Relaxed point defects in Sr4ZrIr2O9 (P321)

Each is one defect in a periodic cell, named by the atoms that it adds and removes. Nearby atoms may have rearranged, and its site needn't be the most stable one. Unless it was free, the lattice is the bulk crystal's, which may come from another functional.

Zr in place of one Sr atom (Ir12O54Sr23Zr7, charge +2), loosely relaxed in r2SCAN:
96
Lattice="9.6668 0 0 4.8334 8.3717 0 0 0 16.6096" pbc="T T T"
O 5.754 1.551 0.607
O 3.251 2.69 0.649
O 5.67 4.424 0.779
Ir 9.497 5.611 0.776
O 6.355 7.614 1.266
O 8.976 1.345 1.363
O 13.482 6.987 1.391
Zr 4.878 2.863 2.036
Sr 11.354 8.061 2.111
Sr 10.928 2.894 2.195
O 8.415 4.429 2.191
O 11.033 5.426 2.19
Zr 6.659 5.738 2.219
O 8.728 6.934 2.258
Ir 4.88 8.241 2.627
O 5.746 1.561 3.418
O 3.324 3.026 3.429
O 5.764 4.285 3.409
Ir 9.528 5.565 3.621
O 5.685 6.875 3.942
O 0.969 1.153 4.013
O 8.247 0.065 4.063
Sr 12.893 5.625 4.149
Sr 8.092 2.66 4.224
Sr 8.025 8.293 4.358
Ir 4.909 2.895 4.747
O 10.205 4.088 4.889
O 10.616 6.774 4.868
O 8.078 5.825 5.046
Ir 4.941 8.311 5.451
O 4.226 1.449 6.069
Sr 6.677 0.245 6.215
Sr 1.819 2.502 6.207
O 6.447 2.898 6.161
O 3.968 4.101 6.165
Sr 6.104 5.545 6.343
Zr 9.679 5.547 6.359
O 9.029 1.366 6.731
O 13.68 7.046 6.828
O 6.514 8.271 6.82
Ir 4.865 2.787 7.556
O 10.614 6.88 7.726
O 10.367 4.096 7.754
O 8.107 5.691 7.793
Sr 7.912 3.076 8.292
Sr 3.07 5.274 8.314
Zr 4.902 8.362 8.254
Sr 8.463 8.37 8.325
O 5.772 1.473 8.884
O 3.269 2.661 8.875
O 5.551 4.218 8.889
Ir 9.712 5.569 9.087
O 8.899 1.355 9.613
O 4.119 6.988 9.647
O 1.641 0.022 9.686
Zr 4.847 2.787 10.332
Sr 10.952 2.812 10.384
Sr 6.655 5.859 10.417
Sr 11.473 8.078 10.399
O 8.782 4.316 10.487
O 11.264 5.419 10.502
O 9.077 7.013 10.47
Ir 0.025 0.01 10.997
O 3.279 2.593 11.726
O 5.445 4.231 11.73
O 5.768 1.535 11.753
Ir 9.684 5.594 11.888
Sr 3.143 0.029 12.388
O 8.163 0.004 12.397
O 0.762 1.315 12.433
O 5.589 7.086 12.415
Sr 8.096 2.742 12.469
Sr 12.921 5.663 12.467
Ir 4.822 2.813 13.083
O 10.234 4.137 13.242
O 8.085 5.811 13.156
O 10.596 6.866 13.233
Ir 9.644 0.015 13.819
Sr 6.587 0.33 14.498
Sr 1.757 2.515 14.511
O 6.374 3.026 14.482
O 3.906 4.1 14.474
Sr 6.081 5.61 14.453
O 4.214 1.48 14.588
Zr 9.612 5.61 14.584
O 13.568 7.023 15.135
O 1.558 0.038 15.193
O 8.861 1.387 15.155
Ir 4.856 2.902 15.915
O 8.003 5.744 15.963
O 10.267 4.19 16.087
O 10.487 6.903 16.106
Zr 14.43 8.282 16.539
Sr 3.534 0.013 16.594
Sr 7.906 3.07 16.571
Sr 12.572 5.297 16.578

Zr in place of one Ir atom (Ir11O54Sr24Zr7, charge +1), loosely relaxed in r2SCAN:
96
Lattice="9.6668 0 0 4.8334 8.3717 0 0 0 16.6096" pbc="T T T"
O 5.767 1.494 0.501
O 3.243 2.632 0.499
O 5.493 4.245 0.5
Ir 9.667 5.579 0.907
O 1.589 0.097 1.385
O 8.784 1.322 1.384
O 4.125 6.943 1.385
Sr 10.94 2.728 1.956
Zr 4.832 2.792 1.952
Sr 6.564 5.902 1.957
Sr 11.5 8.11 1.955
O 8.696 4.259 2.271
O 11.295 5.401 2.272
O 9.009 7.08 2.271
Ir 4.833 8.369 2.717
O 5.729 1.482 3.329
O 3.251 2.67 3.33
O 5.52 4.22 3.331
Zr 9.667 5.579 3.63
Sr 3.014 0.169 4.096
O 10.373 1.34 4.123
Sr 8.014 2.524 4.095
Sr 3.474 5.676 4.091
O 5.643 7.087 4.123
O 12.983 8.31 4.123
Ir 4.832 2.79 4.667
O 9.783 4.044 5.033
O 8.277 6.248 5.031
O 10.939 6.45 5.032
Ir 4.834 8.37 5.551
O 4.199 1.367 6.068
O 6.383 2.952 6.067
O 3.916 4.05 6.068
Sr 6.608 0.229 6.205
Sr 1.727 2.534 6.202
Sr 6.163 5.603 6.204
Zr 9.665 5.581 6.489
O 1.58 0.042 6.895
O 8.841 1.345 6.895
O 4.08 6.981 6.895
Ir 4.833 2.79 7.479
O 10.339 4.098 7.845
O 8.045 5.736 7.845
O 10.613 6.905 7.846
Sr 3.568 0.039 8.296
Sr 7.851 3.067 8.295
Sr 3.081 5.262 8.295
Zr 4.834 8.369 8.314
O 5.757 1.487 8.818
O 3.241 2.643 8.818
O 5.503 4.24 8.819
Ir 9.666 5.58 9.168
O 1.599 0.033 9.716
O 8.836 1.364 9.716
O 4.064 6.967 9.716
Zr 4.832 2.79 10.263
Sr 10.936 2.792 10.363
Sr 6.62 5.873 10.363
Sr 11.447 8.075 10.364
O 8.734 4.334 10.552
O 11.211 5.395 10.551
O 9.056 7.011 10.551
Ir 4.834 8.369 11.047
O 5.814 1.559 11.652
O 3.275 2.556 11.654
O 5.408 4.254 11.652
Ir 9.667 5.581 11.972
Sr 3.119 0.007 12.447
Sr 8.1 2.693 12.446
Sr 3.284 5.664 12.444
O 8.152 0.001 12.454
O 0.763 1.307 12.453
O 5.588 7.055 12.454
Ir 4.832 2.789 12.979
O 10.2 4.103 13.316
O 8.121 5.857 13.316
O 10.679 6.781 13.316
Ir 4.835 8.369 13.854
O 4.214 1.348 14.391
O 6.393 2.973 14.39
O 3.893 4.047 14.391
Sr 6.612 0.313 14.526
Sr 1.799 2.488 14.524
Sr 6.089 5.564 14.526
Zr 9.666 5.581 14.674
O 8.91 1.408 15.188
O 13.659 7.006 15.187
O 6.435 8.322 15.188
Ir 4.833 2.79 15.785
O 10.319 4.139 16.175
O 8.093 5.734 16.176
O 10.588 6.867 16.177
Sr 3.588 0.015 16.598
Sr 7.862 3.096 16.596
Sr 3.05 5.257 16.597
Zr 4.833 8.368 16.567

Ir in place of one O atom (Ir13O53Sr24Zr6, charge +1, atomic moments summing to 1.9 μB), loosely relaxed in r2SCAN:
96
Lattice="9.6668 0 0 4.8334 8.3717 0 0 0 16.6096" pbc="T T T"
O 5.773 1.477 0.454
O 3.268 2.616 0.574
O 5.509 4.203 0.577
Ir 9.662 5.535 0.747
O 1.596 0.022 1.395
O 8.847 1.341 1.351
O 4.092 6.944 1.378
Sr 11.399 7.929 1.562
Zr 4.887 2.7 1.969
Sr 10.939 2.728 2.073
O 11.236 5.394 2.126
Sr 6.63 5.882 2.075
O 9.025 6.992 2.118
O 8.827 4.331 2.233
Ir 14.375 8.369 2.76
O 5.73 1.288 3.356
O 3.326 2.57 3.384
O 5.627 4.081 3.369
Ir 9.732 5.667 3.573
Sr 3.286 5.372 4.025
O 5.502 7.068 4.143
O 10.329 1.288 4.16
Sr 8.083 2.959 4.234
Ir 12.314 8.335 4.165
Sr 8.166 8.363 4.154
Ir 4.9 2.694 4.719
O 10.471 4.285 4.92
O 8.156 5.771 4.904
O 10.521 7.104 4.932
Ir 14.371 8.355 5.542
O 3.986 4.022 6.063
O 4.19 1.374 6.176
Sr 1.786 2.483 6.218
O 6.4 2.971 6.168
Sr 6.109 5.622 6.228
Zr 9.717 5.659 6.317
Sr 6.56 0.44 6.747
O 8.923 1.407 6.924
O 6.427 8.338 6.898
O 13.697 7.007 6.958
Ir 4.826 2.827 7.549
O 10.334 4.156 7.716
O 8.103 5.745 7.716
O 10.605 6.881 7.835
Zr 0.028 0.006 8.331
Sr 3.541 0.009 8.349
Sr 7.907 3.165 8.336
Sr 3.047 5.274 8.336
O 5.729 1.504 8.896
O 3.226 2.674 8.869
O 5.516 4.265 8.88
Ir 9.658 5.571 9.089
O 8.827 1.371 9.716
O 4.054 6.983 9.728
O 1.603 0.04 9.754
Zr 4.818 2.812 10.319
Sr 10.922 2.802 10.416
Sr 6.617 5.879 10.427
O 8.715 4.312 10.491
O 11.212 5.395 10.493
O 9.031 7.008 10.491
Sr 11.427 8.05 10.452
Ir 9.653 0.005 11.052
O 5.783 1.551 11.699
O 3.255 2.586 11.702
O 5.417 4.259 11.709
Ir 9.652 5.57 11.887
Sr 8.086 2.715 12.439
O 5.578 7.058 12.445
O 10.415 1.301 12.464
Sr 12.923 5.644 12.462
Sr 7.952 8.367 12.453
O 12.971 8.368 12.454
Ir 4.818 2.793 13.019
O 10.244 4.102 13.198
O 8.09 5.786 13.205
O 10.622 6.81 13.206
Ir 14.487 8.355 13.858
O 4.196 1.355 14.413
O 6.382 2.964 14.411
O 3.882 4.051 14.416
Sr 6.596 0.311 14.458
Sr 1.779 2.48 14.481
Sr 6.089 5.558 14.491
Zr 9.652 5.552 14.587
O 8.895 1.377 15.186
O 13.662 6.989 15.194
O 6.435 8.316 15.156
Ir 4.826 2.791 15.813
O 10.347 4.097 16.025
O 8.061 5.685 16.037
O 10.563 6.86 16.013
Sr 7.888 3.086 16.567
Sr 3.068 5.197 16.567
Zr 4.862 8.35 16.583
Sr 8.375 8.354 16.556

Ir in place of one O atom (Ir13O53Sr24Zr6, charge -1), loosely relaxed in r2SCAN:
96
Lattice="9.6668 0 0 4.8334 8.3717 0 0 0 16.6096" pbc="T T T"
Zr 4.842 8.35 0.074
O 5.734 1.484 0.407
O 3.201 2.639 0.474
O 5.502 4.24 0.489
Ir 9.63 5.538 0.746
O 1.627 0.114 1.365
O 8.699 1.296 1.425
O 4.118 6.878 1.387
Sr 11.423 8.006 1.741
Zr 4.818 2.757 1.883
Sr 10.891 2.675 2.078
O 11.193 5.366 2.088
Sr 6.605 5.913 2.101
O 8.987 6.982 2.123
O 8.794 4.294 2.209
Ir 14.375 8.318 2.814
O 5.69 1.474 3.205
O 3.28 2.601 3.337
O 5.53 4.131 3.305
Ir 9.701 5.641 3.568
Sr 3.27 5.22 3.928
Sr 7.971 2.536 4.038
O 10.261 1.354 4.169
O 5.697 7.097 4.17
Sr 8.11 8.355 4.168
Ir 12.327 7.837 4.372
Ir 4.867 2.723 4.669
O 10.533 4.32 4.921
O 8.166 5.776 4.925
O 10.395 7.136 4.905
Ir 4.823 8.332 5.605
O 4.206 1.394 6.142
O 6.391 2.959 6.108
O 3.971 4.007 6.083
Sr 1.761 2.48 6.194
Sr 6.112 5.574 6.156
Zr 9.726 5.653 6.297
Sr 6.592 0.467 6.697
O 1.701 0.107 7.007
O 8.917 1.385 6.977
O 4.228 6.952 7.059
Ir 4.846 2.82 7.525
O 10.346 4.151 7.737
O 8.121 5.748 7.725
O 10.639 6.881 7.823
Zr 0.093 0.022 8.337
Sr 7.931 3.165 8.312
Sr 3.083 5.291 8.305
Sr 3.596 0.024 8.375
O 5.76 1.508 8.896
O 3.253 2.689 8.863
O 5.551 4.257 8.867
Ir 9.681 5.58 9.09
O 1.65 0.055 9.83
O 8.85 1.392 9.759
O 4.084 6.987 9.78
Zr 4.84 2.821 10.292
Sr 10.937 2.816 10.396
Sr 6.622 5.893 10.406
Sr 11.465 8.069 10.432
O 8.721 4.33 10.494
O 11.231 5.4 10.508
O 9.065 7.024 10.501
Ir 9.669 0.023 11.088
O 5.808 1.568 11.678
O 3.268 2.575 11.665
O 5.415 4.279 11.685
Ir 9.662 5.581 11.897
Sr 3.089 0.016 12.427
Sr 8.101 2.7 12.43
Sr 12.946 5.683 12.446
O 8.13 0.02 12.472
O 10.424 1.328 12.501
O 5.577 7.067 12.483
Ir 4.819 2.803 12.986
O 10.21 4.098 13.219
O 8.089 5.827 13.204
O 10.65 6.802 13.227
Ir 9.644 0.002 13.897
O 4.18 1.357 14.37
O 6.383 2.977 14.385
O 3.864 4.073 14.367
Sr 6.601 0.308 14.514
Sr 1.76 2.48 14.535
Sr 6.08 5.585 14.526
Zr 9.637 5.566 14.599
O 8.891 1.381 15.242
O 13.654 7.009 15.214
O 6.406 8.313 15.193
Ir 4.803 2.806 15.761
O 10.302 4.097 16.023
O 8.038 5.709 16.021
O 10.558 6.864 16.03
Sr 7.862 3.092 16.595
Sr 12.687 5.242 16.561
Sr 8.38 8.353 16.557

Ir in place of one O atom (Ir13O53Sr24Zr6, charge -3), loosely relaxed in r2SCAN:
96
Lattice="9.6668 0 0 4.8334 8.3717 0 0 0 16.6096" pbc="T T T"
Sr 7.943 3.106 0.007
Sr 3.121 5.216 0.006
O 5.84 1.504 0.515
O 3.307 2.609 0.558
O 5.534 4.248 0.6
Ir 9.72 5.556 0.721
O 9.119 1.456 1.214
O 13.704 7.049 1.298
O 6.545 8.231 1.296
Sr 11.414 7.909 1.654
Zr 4.897 2.747 2.024
O 8.805 4.378 2.15
O 11.279 5.396 2.135
O 9.052 7 2.059
Sr 10.904 2.839 2.192
Sr 6.627 5.911 2.242
Ir 9.635 0.063 2.685
O 3.299 2.696 3.314
O 5.521 1.248 3.387
O 5.701 4.024 3.46
Ir 9.694 5.711 3.544
Ir 7.486 0.616 3.966
Sr 3.273 0.074 4.127
O 5.224 6.985 4.092
O 0.887 1.246 4.154
Sr 12.642 5.816 4.355
Sr 8.039 3.286 4.515
O 7.961 6.07 4.527
Ir 4.775 2.691 4.756
O 10.435 4.327 4.926
O 10.402 6.97 5.027
Ir 9.52 0.037 5.497
Sr 5.977 5.64 6.036
O 3.906 4.042 6.125
O 4.011 1.397 6.214
Sr 1.679 2.509 6.233
O 6.201 2.756 6.199
Zr 9.575 5.576 6.419
Sr 6.556 0.304 6.571
O 7.95 4.566 6.589
O 9.021 1.474 6.95
O 13.452 7.081 6.882
O 6.475 8.029 6.993
Ir 4.743 2.803 7.589
O 10.42 4.23 7.844
O 10.433 6.947 7.875
Zr 4.869 8.349 8.241
Sr 3.555 0.068 8.41
Sr 7.864 3.106 8.38
Sr 12.639 5.288 8.423
O 5.696 1.486 8.923
O 5.496 4.244 8.911
O 3.189 2.714 8.99
Ir 9.499 5.632 9.115
O 1.595 0.039 9.747
O 8.889 1.361 9.729
O 4.095 7.01 9.684
Zr 4.826 2.796 10.343
Sr 6.628 5.874 10.429
Sr 10.941 2.899 10.475
Sr 11.43 7.964 10.46
O 8.723 4.3 10.574
O 8.986 7.041 10.59
O 11.56 5.363 10.794
Ir 0.015 0.006 11.042
O 5.88 1.56 11.713
O 5.444 4.24 11.741
O 3.32 2.427 11.764
Ir 9.764 5.568 11.885
O 0.778 1.322 12.45
Sr 8.124 2.71 12.437
O 5.645 7.045 12.444
O 8.169 0.02 12.472
Sr 7.948 8.342 12.483
Sr 3.376 5.708 12.609
Ir 4.886 2.761 13.052
O 10.373 4.106 13.192
O 8.141 5.744 13.173
O 10.689 6.845 13.21
Ir 4.88 8.361 13.83
O 6.456 2.993 14.438
Sr 6.671 0.324 14.487
O 4.283 1.337 14.456
Sr 1.842 2.477 14.505
O 3.938 4.023 14.452
Sr 6.169 5.562 14.516
Zr 9.728 5.559 14.557
O 8.952 1.395 15.132
O 4.069 6.969 15.143
O 6.531 8.311 15.085
Ir 4.893 2.798 15.848
O 10.429 4.125 15.991
O 8.142 5.686 15.981
O 10.641 6.876 15.981
Sr 8.455 8.348 16.553
Zr 4.959 8.357 16.577

Ir in place of one O atom (Ir13O53Sr24Zr6, charge +2, atomic moments summing to 1 μB), loosely relaxed in r2SCAN:
96
Lattice="9.6668 0 0 4.8334 8.3717 0 0 0 16.6096" pbc="T T T"
O 5.778 1.46 0.472
O 3.283 2.606 0.6
O 5.505 4.183 0.603
Ir 9.662 5.528 0.743
O 1.562 0.033 1.44
O 8.835 1.304 1.375
O 4.108 6.928 1.407
Sr 11.417 7.905 1.535
Zr 4.912 2.679 1.978
Sr 10.95 2.724 2.065
O 11.247 5.392 2.116
Sr 6.65 5.854 2.058
O 9.026 6.998 2.108
O 8.837 4.325 2.242
Ir 14.363 8.347 2.783
O 5.804 1.257 3.438
O 3.355 2.535 3.392
O 5.66 4.053 3.385
Ir 9.751 5.682 3.555
Sr 3.303 5.333 3.998
O 5.491 7.056 4.135
O 10.338 1.288 4.167
Ir 12.247 8.343 4.187
Sr 8.138 8.36 4.156
Sr 8.095 3.003 4.259
Ir 4.923 2.674 4.74
O 10.5 4.309 4.905
O 8.174 5.788 4.893
O 10.563 7.136 4.855
Ir 9.501 0.002 5.496
O 3.991 4.023 6.049
O 4.189 1.366 6.189
Sr 1.802 2.512 6.232
O 6.408 2.976 6.185
Sr 6.11 5.628 6.234
Zr 9.733 5.674 6.308
Sr 6.567 0.468 6.794
O 6.38 8.322 6.839
O 8.934 1.421 6.884
O 13.673 7.049 6.931
Ir 4.82 2.835 7.556
O 10.325 4.174 7.693
O 8.111 5.756 7.692
O 10.602 6.895 7.817
Zr 0.021 0.018 8.339
Sr 3.525 0.013 8.34
Sr 7.905 3.185 8.339
Sr 12.712 5.287 8.335
O 5.711 1.515 8.909
O 3.216 2.687 8.869
O 5.506 4.273 8.884
Ir 9.657 5.583 9.076
O 1.595 0.044 9.735
O 8.819 1.38 9.701
O 4.045 6.997 9.711
Zr 4.808 2.819 10.333
Sr 10.917 2.812 10.432
Sr 6.612 5.885 10.438
O 8.715 4.324 10.474
O 11.207 5.404 10.48
O 9.028 7.012 10.48
Sr 11.417 8.054 10.468
Ir 9.648 0.012 11.045
O 5.773 1.553 11.707
O 3.249 2.598 11.717
O 5.421 4.259 11.726
Ir 9.649 5.574 11.874
Sr 8.074 2.724 12.434
O 5.571 7.066 12.437
O 10.409 1.294 12.465
Sr 12.911 5.635 12.471
Sr 7.964 8.367 12.455
O 12.976 8.369 12.453
Ir 4.816 2.792 13.033
O 10.25 4.106 13.183
O 8.087 5.78 13.195
O 10.614 6.811 13.198
Ir 14.484 8.35 13.859
Sr 6.59 0.307 14.449
O 4.195 1.353 14.426
O 6.38 2.956 14.423
O 3.886 4.04 14.437
Sr 1.777 2.477 14.467
Sr 6.088 5.55 14.476
Zr 9.648 5.548 14.576
O 8.891 1.365 15.197
O 13.658 6.981 15.201
O 6.432 8.313 15.168
Ir 4.83 2.778 15.829
O 10.345 4.09 16.023
O 8.058 5.673 16.039
O 10.553 6.851 16.007
Sr 7.894 3.074 16.569
Sr 3.069 5.179 16.563
Zr 4.859 8.337 16.569
Sr 8.368 8.348 16.563

Ir in place of one O atom (Ir13O53Sr24Zr6, charge -2, atomic moments summing to 1 μB), loosely relaxed in r2SCAN:
96
Lattice="9.6668 0 0 4.8334 8.3717 0 0 0 16.6096" pbc="T T T"
Zr 4.802 8.281 0.08
O 5.664 1.438 0.423
O 3.151 2.579 0.479
O 5.423 4.194 0.485
Ir 9.584 5.456 0.733
O 1.548 0.058 1.398
O 8.588 1.181 1.391
O 4.063 6.789 1.367
Sr 11.367 7.929 1.691
Zr 4.771 2.717 1.895
O 8.596 4.109 1.983
O 11.245 5.273 1.971
Sr 10.815 2.671 2.106
Sr 6.661 5.867 2.105
O 9.008 6.954 2.077
Ir 14.186 8.221 2.815
O 5.585 1.399 3.239
O 5.62 4.051 3.272
O 3.249 2.628 3.37
Ir 9.953 5.734 3.521
Sr 7.855 2.606 3.903
Sr 3.372 5.257 3.898
O 10.039 1.349 4.122
O 5.449 6.974 4.188
Sr 8.304 8.36 4.198
Ir 12.022 7.783 4.437
Ir 4.858 2.756 4.703
O 8.337 5.855 4.842
O 10.743 4.433 4.899
O 10.22 7.748 5.568
Ir 14.326 8.316 5.58
Sr 1.699 2.514 6.134
O 6.423 2.99 6.106
O 4.093 4.121 6.089
Sr 6.249 5.67 6.147
O 4.078 1.599 6.212
Zr 9.922 5.851 6.197
O 1.711 0.02 6.872
Sr 6.757 0.583 6.948
O 9.062 1.462 6.964
O 4.238 6.957 7.074
Ir 4.885 2.909 7.547
O 10.439 4.233 7.729
O 8.28 5.838 7.663
O 10.814 6.912 8.018
Sr 3.655 0.021 8.247
Zr 0.165 0.019 8.304
Sr 8.036 3.29 8.26
Sr 3.109 5.305 8.311
O 5.709 1.529 8.938
O 3.296 2.776 8.884
O 5.685 4.279 8.929
Ir 9.746 5.6 9.12
O 8.865 1.383 9.698
O 1.7 0.073 9.781
O 4.137 7.005 9.765
Zr 4.87 2.851 10.311
Sr 10.956 2.833 10.366
Sr 11.469 8.05 10.418
O 8.725 4.314 10.5
Sr 6.675 5.897 10.461
O 9.089 7.033 10.533
O 11.265 5.389 10.567
Ir 0.036 0.04 11.062
O 5.808 1.553 11.692
O 3.271 2.584 11.66
O 5.444 4.279 11.759
Ir 9.665 5.562 11.91
Sr 3.114 0.032 12.39
O 8.149 0.005 12.427
Sr 8.102 2.682 12.41
O 5.6 7.074 12.447
O 0.769 1.325 12.503
Sr 3.275 5.675 12.468
Ir 4.807 2.774 13.001
O 10.179 4.069 13.229
O 8.075 5.819 13.197
O 10.662 6.759 13.247
Ir 14.474 8.343 13.868
O 4.151 1.302 14.359
O 6.351 2.933 14.399
O 3.832 4.029 14.366
Sr 6.585 0.273 14.5
Sr 1.728 2.437 14.541
Sr 6.06 5.548 14.5
Zr 9.607 5.536 14.614
O 8.867 1.312 15.229
O 13.634 6.962 15.167
O 6.37 8.272 15.205
Ir 4.752 2.754 15.763
O 10.24 4.03 15.994
O 7.981 5.67 16.022
O 10.54 6.825 16.036
Sr 12.655 5.183 16.525
Sr 7.801 3.022 16.555
Sr 8.331 8.305 16.577

Ir in place of one Sr atom (Ir13O54Sr23Zr6, charge +1), loosely relaxed in r2SCAN:
96
Lattice="9.6668 0 0 4.8334 8.3717 0 0 0 16.6096" pbc="T T T"
Sr 7.836 3.123 0.003
Sr 3.518 0.037 0.052
O 5.704 1.513 0.547
O 3.217 2.642 0.554
O 5.483 4.292 0.566
Ir 9.657 5.575 0.812
O 1.432 0.082 1.384
O 8.753 1.391 1.399
O 13.613 6.996 1.404
Zr 4.836 2.884 1.989
Sr 10.945 2.745 2.073
O 9.004 7.055 2.089
Sr 11.34 8.132 2.096
O 8.773 4.323 2.243
O 11.174 5.481 2.232
Sr 6.684 6.039 2.21
Ir 9.537 0.016 2.736
O 5.877 1.709 3.322
O 3.274 3.062 3.389
O 5.6 4.297 3.463
Ir 9.583 5.726 3.552
Sr 3.289 5.561 4.002
O 10.266 1.36 4.104
Sr 8.048 2.726 4.068
O 5.401 7.021 4.104
O 8.078 0.003 4.233
Ir 4.866 2.859 4.687
O 10.217 4.324 4.936
O 8.08 5.967 4.926
O 10.193 7.144 4.88
Ir 8.412 7.915 5.537
Ir 4.858 8.352 5.509
O 4.189 1.413 5.999
Sr 1.799 2.519 5.969
O 6.409 2.863 6.116
O 3.913 4.019 6.146
Sr 6.057 5.478 6.155
Sr 6.668 0.294 6.299
Zr 9.631 5.61 6.456
O 6.619 8.278 6.562
O 9.025 1.386 6.895
O 4.104 6.967 6.872
Ir 4.837 2.717 7.518
O 10.361 4.073 7.778
O 8.039 5.541 7.812
O 10.743 6.785 7.813
Sr 7.9 3.035 8.312
Sr 3.072 5.207 8.303
Zr 4.885 8.33 8.267
Sr 8.489 8.342 8.441
O 5.774 1.416 8.84
O 5.509 4.144 8.838
O 3.273 2.574 8.872
Ir 9.694 5.511 9.12
O 6.452 8.339 9.644
O 8.849 1.261 9.658
O 4.102 6.95 9.656
Zr 4.847 2.731 10.323
Sr 10.941 2.755 10.383
Sr 6.628 5.813 10.395
Sr 11.494 8.029 10.401
O 8.75 4.267 10.509
O 11.235 5.386 10.517
O 9.047 6.963 10.513
Ir 4.862 8.32 11.019
O 5.833 1.52 11.714
O 3.278 2.477 11.678
O 5.376 4.228 11.672
Ir 9.668 5.54 11.918
O 0.753 1.275 12.434
O 13.008 8.329 12.405
Sr 8.113 2.705 12.541
Sr 3.257 5.634 12.51
O 5.611 7.041 12.463
Sr 7.977 8.324 12.51
Ir 4.819 2.768 13.02
O 8.093 5.707 13.239
O 10.589 6.823 13.235
O 10.29 4.105 13.252
Ir 14.479 8.356 13.84
O 4.19 1.356 14.449
O 6.358 2.984 14.432
O 3.878 4.043 14.402
Sr 6.566 0.3 14.527
Sr 1.779 2.47 14.545
Sr 6.084 5.578 14.571
Zr 9.655 5.558 14.629
O 8.846 1.406 15.148
O 13.614 6.996 15.158
O 6.371 8.319 15.215
Ir 4.803 2.813 15.834
O 10.323 4.115 16.088
O 8.085 5.71 16.079
O 10.547 6.874 16.077
Zr 9.564 0.007 16.583
Sr 12.669 5.276 16.596

Ir in place of one Zr atom (Ir13O54Sr24Zr5, charge -1), loosely relaxed in r2SCAN:
96
Lattice="9.6668 0 0 4.8334 8.3717 0 0 0 16.6096" pbc="T T T"
Sr 3.583 0.009 0.001
Sr 7.868 3.094 0.001
Sr 3.046 5.264 -0.001
O 5.765 1.49 0.543
O 3.241 2.635 0.542
O 5.494 4.244 0.543
Ir 9.665 5.58 0.74
O 1.586 0.052 1.389
O 8.826 1.342 1.389
O 4.088 6.97 1.388
Zr 4.833 2.79 1.989
Sr 10.919 2.799 2.071
O 8.709 4.293 2.101
O 11.258 5.396 2.099
Sr 6.632 5.883 2.069
O 9.031 7.052 2.101
Sr 11.449 8.056 2.072
Ir 4.834 8.368 2.734
O 5.78 1.529 3.375
O 3.268 2.599 3.376
O 5.453 4.238 3.375
Ir 9.667 5.581 3.494
O 10.412 1.326 4.146
O 5.614 7.06 4.145
O 12.977 8.346 4.146
Sr 8.105 2.784 4.22
Sr 12.865 5.621 4.221
Sr 8.026 8.33 4.217
Ir 4.833 2.789 4.705
O 10.234 4.205 4.83
O 8.197 5.777 4.836
O 10.575 6.754 4.835
Ir 4.834 8.368 5.54
O 4.195 1.362 6.109
O 6.388 2.949 6.109
O 3.916 4.054 6.11
Sr 6.566 0.19 6.215
Sr 1.717 2.586 6.215
Sr 6.216 5.585 6.214
Ir 9.668 5.571 6.363
O 8.901 1.405 6.858
O 13.665 6.999 6.857
O 6.437 8.331 6.858
Ir 4.833 2.788 7.513
O 10.306 4.189 7.901
O 8.145 5.717 7.898
O 10.551 6.828 7.9
Sr 7.923 3.145 8.245
Sr 12.641 5.285 8.244
Sr 8.434 8.305 8.246
Zr 4.834 8.368 8.274
O 5.742 1.46 8.834
O 3.227 2.667 8.833
O 5.532 4.238 8.835
Ir 9.666 5.58 9.238
O 1.591 0.002 9.672
O 8.865 1.37 9.672
O 4.042 6.988 9.672
Zr 4.832 2.789 10.256
Sr 10.93 2.812 10.394
Sr 6.64 5.865 10.396
Sr 11.43 8.059 10.396
O 8.712 4.292 10.618
O 11.257 5.396 10.618
O 9.03 7.05 10.617
Ir 4.833 8.368 11.019
O 5.824 1.576 11.663
O 3.284 2.537 11.663
O 5.385 4.255 11.663
Ir 9.666 5.58 11.985
O 8.156 0.004 12.438
O 0.763 1.301 12.437
O 5.582 7.058 12.438
Sr 3.125 0.004 12.47
Sr 8.099 2.699 12.469
Sr 3.277 5.66 12.467
Ir 4.831 2.789 12.999
O 10.241 4.098 13.276
O 8.092 5.821 13.275
O 10.66 6.821 13.275
Ir 4.834 8.369 13.846
O 4.218 1.351 14.414
O 6.386 2.975 14.413
O 3.893 4.04 14.414
Sr 6.614 0.307 14.534
Sr 1.793 2.488 14.533
Sr 6.091 5.569 14.534
Zr 9.664 5.58 14.649
O 8.899 1.396 15.184
O 13.674 7.005 15.184
O 6.429 8.338 15.184
Ir 4.833 2.789 15.82
O 10.339 4.101 16.065
O 8.046 5.731 16.066
O 10.607 6.904 16.066
Zr 4.834 8.369 16.596
